Relaxed structures: Im-3m W(100) on Fd-3m TiW(100) [bcc (100)]

2 cells of W(100) on 1 of TiW(100), with [011] along [011]; the film is strained by +0.4% and +0.4% in the plane and −0.2% along its normal. The learned potential PET-MAD placed the film on the substrate, for up to three pairs of terminations. DFT then relaxed up to 6 Å on each side of the interface, with the rest of the substrate held and the rest of the film rigid, and the same atoms of each slab alone.

The interface (8 Ti and 24 W atoms), relaxed in r2SCAN+rVV10:
32
Lattice="4.4839 0 0 0 4.4839 0 0 0 38.4" pbc="T T F"
Ti 2.248 0.001 7.428
W 4.483 2.241 7.677
Ti 2.242 2.241 9.008
W 0 4.483 9.027
Ti 4.481 2.242 10.598
W 2.242 4.483 10.637
Ti 0 0 12.206
W 2.242 2.242 12.206
Ti 2.241 0.003 13.781
W 4.483 2.244 13.775
W 4.483 0.006 15.36
Ti 2.24 2.248 15.364
W 2.24 0.009 16.941
Ti 4.481 2.252 16.96
Ti 4.481 0.012 18.541
W 2.239 2.253 18.524
W 2.238 0.014 20.117
W 4.48 2.256 20.093
W 4.479 0.015 21.65
W 2.237 2.257 21.676
W 4.479 2.258 23.243
W 2.238 0.016 23.256
W 4.479 0.016 24.803
W 2.237 2.258 24.812
W 2.237 0.016 26.409
W 4.479 2.258 26.409
W 4.48 0.016 27.947
W 2.238 2.258 27.947
W 2.24 0.017 29.596
W 4.482 2.259 29.596
W 0.003 0.017 30.981
W 2.245 2.259 30.981

The slab of Fd-3m TiW(100) [bcc (100)] alone (8 Ti and 8 W atoms), relaxed in r2SCAN+rVV10:
16
Lattice="4.4839 0 0 0 4.4839 0 0 0 25.6" pbc="T T F"
Ti 2.248 0.001 7.241
W 4.483 2.241 7.49
Ti 2.242 2.241 8.821
W 0 4.483 8.84
Ti 4.481 2.242 10.411
W 2.242 4.483 10.45
Ti 0 0 12.019
W 2.242 2.242 12.019
Ti 2.242 0 13.566
W 0.001 2.243 13.553
W 0 0.001 15.175
Ti 2.243 2.243 15.192
W 2.242 0.002 16.729
Ti 0 2.244 16.792
W 2.242 2.245 18.044
Ti 0.001 0.002 18.297

The strained slab of Im-3m W(100) alone (16 W atoms), relaxed in r2SCAN+rVV10:
16
Lattice="4.4839 0 0 0 4.4839 0 0 0 24" pbc="T T F"
W 1.942 0.025 6.579
W 0.284 2.266 6.579
W 4.434 0.025 8.073
W 2.276 2.267 8.072
W 2.218 0.025 9.666
W 0.008 2.267 9.666
W 4.474 0.025 11.22
W 2.236 2.267 11.22
W 2.235 0.025 12.821
W 4.476 2.267 12.821
W 4.477 0.025 14.359
W 2.235 2.267 14.359
W 2.237 0.026 16.008
W 4.479 2.268 16.008
W 0.001 0.025 17.393
W 2.242 2.267 17.393
